Relaxed point defects in ScCuMg2 (Cmcm)

Each is one defect in a periodic cell, named by the atoms that it adds and removes. Nearby atoms may have rearranged, and its site needn't be the most stable one. Unless it was free, the lattice is the bulk crystal's, which may come from another functional.

One Sc vacancy (Cu12Mg24Sc11), relaxed in r2SCAN:
47
Lattice="0 10.3761 0 -5.3711 -5.1881 -8.4486 -21.4845 0 -16.8972" pbc="T T T"
Cu -25.398 -2.602 -23.234
Sc -25.083 0.618 -23.234
Mg -23.444 -1.536 -21.607
Mg -21.485 -3.678 -20.736
Mg -23.302 1.458 -20.727
Sc -21.485 -0.718 -19.188
Cu -19.634 -2.694 -19.065
Cu -21.485 2.548 -19.111
Sc -19.669 4.579 -19.113
Mg -21.485 6.689 -17.406
Mg -17.931 -3.73 -17.292
Mg -19.856 1.437 -17.327
Mg -16.113 -1.473 -16.383
Mg -18.073 3.652 -16.412
Mg -19.786 8.938 -16.43
Cu -14.236 -2.509 -14.785
Sc -17.921 0.725 -14.785
Sc -14.306 0.725 -14.785
Cu -16.113 2.764 -14.785
Sc -16.113 5.785 -14.785
Cu -17.991 7.867 -14.785
Mg -14.154 3.652 -13.158
Mg -16.113 8.903 -13.188
Mg -12.441 -1.438 -13.14
Mg -14.296 6.646 -12.278
Mg -10.742 -3.688 -12.164
Mg -12.37 1.437 -12.243
Cu -8.892 -2.694 -10.505
Cu -10.742 2.548 -10.459
Sc -12.558 4.579 -10.457
Sc -8.926 4.579 -10.457
Cu -12.593 7.682 -10.505
Sc -10.742 -0.718 -10.382
Mg -6.999 -3.751 -8.878
Mg -8.925 1.458 -8.843
Mg -10.742 6.699 -8.834
Mg -5.371 -1.348 -8.151
Mg -7.07 3.75 -7.982
Mg -8.783 8.84 -7.963
Sc -7.144 0.618 -6.336
Cu -5.371 2.5 -6.336
Cu -6.829 7.775 -6.336
Mg -3.673 3.75 -4.691
Mg -5.371 9.028 -4.522
Mg -3.743 6.625 -3.795
Sc -1.816 4.579 -2.216
Cu -1.851 7.682 -2.168

One Mg vacancy (Cu12Mg23Sc12), relaxed in r2SCAN:
47
Lattice="0 10.3761 0 -5.3711 -5.1881 -8.4486 -21.4845 0 -16.8972" pbc="T T T"
Cu -25.325 -2.45 -23.39
Sc -25.15 0.559 -23.369
Mg -23.403 -1.515 -21.62
Mg -21.485 -3.756 -20.71
Mg -23.185 1.447 -20.693
Sc -21.485 -0.841 -19.109
Cu -19.62 -2.727 -19.045
Sc -19.773 4.472 -18.926
Mg -17.847 -3.749 -17.369
Mg -19.929 1.561 -17.419
Mg -21.485 6.616 -17.405
Mg -16.113 -1.442 -16.457
Mg -17.942 3.67 -16.492
Mg -19.687 8.888 -16.496
Sc -17.991 0.752 -14.884
Sc -14.236 0.752 -14.884
Cu -14.32 -2.607 -14.827
Cu -16.113 2.695 -14.785
Sc -16.113 5.75 -14.809
Cu -17.906 7.769 -14.827
Mg -16.113 8.974 -13.264
Mg -14.195 3.673 -13.171
Mg -12.622 -1.497 -13.124
Mg -10.742 -3.697 -12.29
Mg -12.48 1.418 -12.243
Mg -14.413 6.635 -12.245
Cu -8.889 -2.716 -10.569
Sc -10.742 -0.724 -10.596
Cu -10.742 2.597 -10.575
Cu -12.595 7.66 -10.569
Sc -12.565 4.615 -10.537
Sc -8.92 4.615 -10.537
Mg -6.926 -3.627 -8.97
Mg -9.009 1.439 -8.921
Mg -10.742 6.676 -8.909
Cu -5.371 -1.234 -8.083
Mg -7.169 3.7 -8.047
Mg -8.914 8.858 -8.043
Sc -7.076 0.559 -6.472
Cu -6.902 7.926 -6.493
Cu -5.371 2.658 -6.346
Sc -5.371 5.715 -6.319
Mg -3.491 3.691 -4.675
Mg -5.371 8.939 -4.6
Mg -3.634 6.606 -3.794
Cu -1.864 7.65 -2.148
Sc -1.712 4.472 -2.029

One Cu vacancy (Cu11Mg24Sc12), relaxed in r2SCAN:
47
Lattice="0 10.3761 0 -5.3711 -5.1881 -8.4486 -21.4845 0 -16.8972" pbc="T T T"
Cu -24.992 -2.446 -23.234
Sc -25.064 0.669 -23.234
Mg -23.231 -1.433 -21.547
Mg -21.485 -3.733 -20.701
Mg -23.318 1.501 -20.688
Cu -19.737 -2.639 -19.002
Sc -21.485 -0.58 -18.992
Cu -21.485 2.522 -19.005
Sc -19.678 4.531 -19.043
Mg -21.485 6.598 -17.41
Mg -17.947 -3.687 -17.331
Mg -19.658 1.502 -17.327
Mg -16.113 -1.481 -16.461
Mg -17.86 3.755 -16.472
Mg -19.802 8.913 -16.398
Cu -14.291 -2.489 -14.785
Sc -17.915 0.611 -14.785
Sc -14.312 0.611 -14.785
Cu -16.113 2.638 -14.785
Sc -16.113 5.869 -14.785
Cu -17.935 7.888 -14.785
Mg -12.425 -1.463 -13.173
Mg -14.367 3.755 -13.098
Mg -16.113 8.895 -13.109
Mg -10.742 -3.778 -12.16
Mg -12.569 1.502 -12.244
Mg -14.28 6.689 -12.239
Cu -8.995 -2.639 -10.568
Sc -10.742 -0.58 -10.578
Cu -10.742 2.522 -10.565
Cu -12.49 7.737 -10.568
Sc -12.549 4.531 -10.527
Sc -8.936 4.531 -10.527
Mg -7.198 -3.686 -8.878
Mg -8.908 1.501 -8.882
Mg -10.742 6.643 -8.869
Mg -5.371 -1.435 -7.994
Mg -8.996 8.943 -8.023
Mg -7.054 3.725 -7.949
Sc -7.163 0.669 -6.336
Sc -5.371 6.036 -6.336
Cu -7.235 7.93 -6.336
Mg -3.688 3.725 -4.724
Mg -5.371 8.941 -4.679
Mg -3.545 6.69 -3.795
Sc -1.806 4.531 -2.146
Cu -1.747 7.737 -2.105
